Relaxed surfaces of SiGe2O6 (P42/mnm)

Miller indices refer to the conventional cell with roughly a = 4.3 Å, c = 8.4 Å. A slab's termination, or an adsorbate's site, needn't be the most stable one. Unless it was free, the lattice is the bulk crystal's, which may come from another functional.

A (100) slab (12 Ge, 36 O and 6 Si atoms), relaxed in r2SCAN:
54
Lattice="4.3349 0 0 0 8.4091 0 0 0 26.4954" pbc="T T F"
O 1.583 0 6.809
O 1.514 2.899 6.928
O 1.514 5.51 6.928
Ge 2.055 1.421 7.812
Ge 2.055 6.988 7.812
Si 2.016 4.205 7.881
O 3.144 0 8.624
O 3.083 2.872 8.588
O 3.083 5.537 8.588
O 0.843 1.345 9.195
O 0.896 4.205 9.17
O 0.843 7.064 9.195
Si 4.302 0 9.971
Ge 4.288 2.8 10
Ge 4.288 5.609 10
O 3.471 1.336 10.8
O 3.471 7.073 10.8
O 3.41 4.205 10.872
O 1.245 0 11.293
O 1.299 2.859 11.348
O 1.299 5.55 11.348
Ge 2.13 1.398 12.161
Si 2.129 4.205 12.166
Ge 2.13 7.011 12.161
O 3.016 0 13.035
O 2.959 2.86 12.979
O 2.959 5.549 12.979
O 0.792 1.345 13.517
O 0.849 4.205 13.46
O 0.792 7.064 13.517
Si 4.296 0 14.33
Ge 4.297 2.807 14.334
Ge 4.297 5.602 14.334
O 3.467 1.345 15.147
O 3.467 7.064 15.147
O 3.413 4.205 15.203
O 1.243 0 15.624
O 1.303 2.869 15.696
O 1.303 5.54 15.696
Ge 2.121 1.405 16.496
Si 2.134 4.205 16.525
Ge 2.121 7.005 16.496
O 3.063 0 17.326
O 3.011 2.86 17.3
O 3.011 5.549 17.3
O 0.916 1.332 17.907
O 0.977 4.205 17.872
O 0.916 7.077 17.907
Si 4.183 0 18.614
Ge 4.222 2.784 18.684
Ge 4.222 5.625 18.684
O 3.682 1.306 19.568
O 3.682 7.103 19.568
O 3.75 4.205 19.687

A (110) slab (16 Ge, 48 O and 8 Si atoms), relaxed in r2SCAN:
72
Lattice="6.1305 0 0 0 8.4091 0 0 0 25.5821" pbc="T T F"
O 0 0 6.871
O 0 2.877 6.949
O 0 5.532 6.949
Ge 0 1.405 7.957
Si 0 4.205 7.979
O 1.891 4.205 8.031
O 4.239 4.205 8.031
Ge 0 7.004 7.957
O 1.949 1.322 8.083
O 4.181 1.322 8.083
O 1.949 7.087 8.083
O 4.181 7.087 8.083
Ge 3.065 2.792 8.336
Ge 3.065 5.618 8.336
Si 3.065 0 8.399
O 0 2.865 9.293
O 0 5.544 9.293
O 0 0 9.38
O 3.065 0 10.075
O 3.065 2.857 10.138
O 3.065 5.552 10.138
Si 0 0 11.121
Ge 0 2.807 11.136
Ge 0 5.602 11.136
O 1.173 1.345 11.235
O 4.958 1.345 11.235
O 1.255 4.205 11.244
O 4.875 4.205 11.244
O 1.173 7.064 11.235
O 4.958 7.064 11.235
Si 3.065 4.205 11.336
Ge 3.065 1.404 11.365
Ge 3.065 7.005 11.365
O 3.065 2.868 12.473
O 3.065 5.541 12.473
O 3.065 0 12.553
O 0 0 13.029
O 0 2.868 13.109
O 0 5.541 13.109
Ge 0 1.404 14.217
Si 0 4.205 14.246
Ge 0 7.005 14.217
O 1.892 1.345 14.347
O 4.238 1.345 14.347
O 1.81 4.205 14.338
O 4.321 4.205 14.338
O 1.892 7.064 14.347
O 4.238 7.064 14.347
Ge 3.065 2.807 14.446
Ge 3.065 5.602 14.446
Si 3.065 0 14.461
O 0 2.857 15.444
O 0 5.552 15.444
O 0 0 15.507
O 3.065 0 16.202
O 3.065 2.865 16.289
O 3.065 5.544 16.289
Si 0 0 17.183
Ge 0 2.792 17.246
Ge 0 5.618 17.246
O 1.116 1.322 17.499
O 5.014 1.322 17.499
O 1.116 7.087 17.499
O 5.014 7.087 17.499
Ge 3.065 1.405 17.625
O 1.174 4.205 17.551
Si 3.065 4.205 17.603
O 4.956 4.205 17.551
Ge 3.065 7.004 17.625
O 3.065 2.877 18.633
O 3.065 5.532 18.633
O 3.065 0 18.711

A (101) slab (12 Ge, 36 O and 6 Si atoms), relaxed in r2SCAN with the first 18 atoms held:
54
Lattice="4.3349 0 0 0 9.4607 0 0 0 24.4302" pbc="T T F"
O 1.345 2.328 10.803
O 0.823 7.059 10.803
Si 2.167 0.758 10.919
Si 0 5.488 10.919
O 3.512 3.918 11.035
O 2.99 8.648 11.035
O 0.879 0.167 12.064
O 1.288 4.898 12.064
Ge 2.167 3.251 12.204
Ge 0 7.981 12.204
O 2.99 1.574 12.266
O 3.512 6.305 12.266
O 0.823 2.685 13.426
O 1.345 7.416 13.426
Ge 0 1.009 13.487
Ge 2.167 5.739 13.487
O 3.047 4.092 13.627
O 3.456 8.823 13.627
O 1.642 4.195 6.804
O 0.525 8.925 6.804
O 3.051 1.509 6.949
O 3.452 6.239 6.949
Si 2.207 2.785 7.419
Si 4.296 7.515 7.419
Ge 4.179 0.593 8.115
Ge 2.323 5.323 8.115
O 0.909 2.143 8.218
O 1.258 6.873 8.218
O 3.137 3.661 8.487
O 3.365 8.391 8.487
O 0.872 4.68 9.574
O 1.296 9.41 9.574
O 3.426 1.391 9.694
Ge 0.051 3.019 9.688
O 3.076 6.121 9.694
Ge 2.116 7.75 9.688
O 1.306 0.306 14.713
Si 4.281 3.481 14.734
O 0.861 5.036 14.713
Si 2.222 8.211 14.734
O 3.426 1.933 14.871
O 3.076 6.664 14.871
O 1.103 2.822 15.893
O 1.064 7.552 15.893
O 3.458 4.356 16.075
O 3.044 9.087 16.075
Ge 2.059 1.218 16.208
Ge 0.108 5.948 16.208
Ge 2.094 3.76 17.056
Ge 0.073 8.49 17.056
O 0.939 0.427 17.506
O 1.228 5.158 17.506
O 2.765 2.238 17.592
O 3.738 6.968 17.592

A (210) slab (24 Ge, 72 O and 12 Si atoms), relaxed in r2SCAN with the first 48 atoms held:
108
Lattice="8.4091 0 0 0 9.6932 0 0 0 26.135" pbc="T T F"
O 0 1.362 10.827
O 2.862 1.337 10.903
O 5.547 1.337 10.903
Si 0 7.755 11.037
Ge 2.805 7.755 11.037
Ge 5.604 7.755 11.037
O 0 4.454 11.247
O 2.862 4.479 11.172
O 5.547 4.479 11.172
O 1.343 8.858 11.405
O 4.205 8.934 11.43
O 7.066 8.858 11.405
Ge 1.4 0.969 12.007
Si 4.205 0.969 12.007
Ge 7.01 0.969 12.007
O 4.205 2.698 12.583
O 1.343 2.773 12.608
O 7.066 2.773 12.608
O 0 7.178 12.766
O 2.862 7.153 12.841
O 5.547 7.153 12.841
Si 0 3.877 12.976
Ge 2.805 3.877 12.976
Ge 5.604 3.877 12.976
O 2.862 0.601 13.111
O 5.547 0.601 13.111
O 0 0.576 13.186
O 1.343 4.981 13.344
O 7.066 4.981 13.344
O 4.205 5.057 13.369
Ge 1.4 6.785 13.945
Si 4.205 6.785 13.945
Ge 7.01 6.785 13.945
O 4.205 8.514 14.522
O 1.343 8.589 14.547
O 7.066 8.589 14.547
O 0 3.301 14.705
O 2.862 3.276 14.78
O 5.547 3.276 14.78
Si 0 0 14.915
Ge 2.805 0 14.915
Ge 5.604 0 14.915
O 2.862 6.417 15.049
O 5.547 6.417 15.049
O 0 6.392 15.125
O 1.343 1.104 15.283
O 7.066 1.104 15.283
O 4.205 1.179 15.308
O 0 8.636 6.928
O 2.895 8.767 6.995
O 5.514 8.767 6.995
Ge 1.418 8.724 8.035
Ge 6.991 8.724 8.035
Si 4.205 8.818 8.067
O 4.205 0.84 8.487
O 1.321 0.868 8.539
O 7.088 0.868 8.539
O 0 5.25 8.896
O 2.877 5.236 8.967
O 5.532 5.236 8.967
Si 0 1.874 9.221
Ge 2.788 1.922 9.187
Ge 5.621 1.922 9.187
O 4.205 3.068 9.242
O 2.876 8.369 9.247
O 5.533 8.369 9.247
O 1.315 2.995 9.282
O 7.094 2.995 9.282
O 0 8.311 9.305
Ge 1.406 4.954 9.971
Si 4.205 4.991 9.992
Ge 7.004 4.954 9.971
O 4.205 6.616 10.68
O 1.345 6.688 10.699
O 7.064 6.688 10.699
Ge 1.404 2.872 15.87
Si 4.205 2.865 15.887
Ge 7.005 2.872 15.87
O 4.205 4.577 16.55
O 1.327 4.658 16.557
O 7.082 4.658 16.557
O 0 9.118 16.629
Si 0 5.855 16.726
O 2.863 9.093 16.702
O 5.546 9.093 16.702
Ge 2.794 5.843 16.78
Ge 5.615 5.843 16.78
O 0 2.504 17.03
O 2.859 2.535 16.982
O 5.55 2.535 16.982
O 1.32 6.768 17.346
O 7.089 6.768 17.346
O 4.205 6.769 17.438
Ge 1.405 8.777 18.012
Si 4.205 8.848 18.016
Ge 7.004 8.777 18.012
O 4.205 0.832 18.55
O 1.329 0.891 18.585
O 7.08 0.891 18.585
Si 0 2.121 18.717
Ge 2.777 2.114 18.8
Ge 5.632 2.114 18.8
O 2.881 8.371 18.931
O 5.528 8.371 18.931
O 0 8.318 19
O 1.304 3.066 19.278
O 7.105 3.066 19.278
O 4.205 3.045 19.425
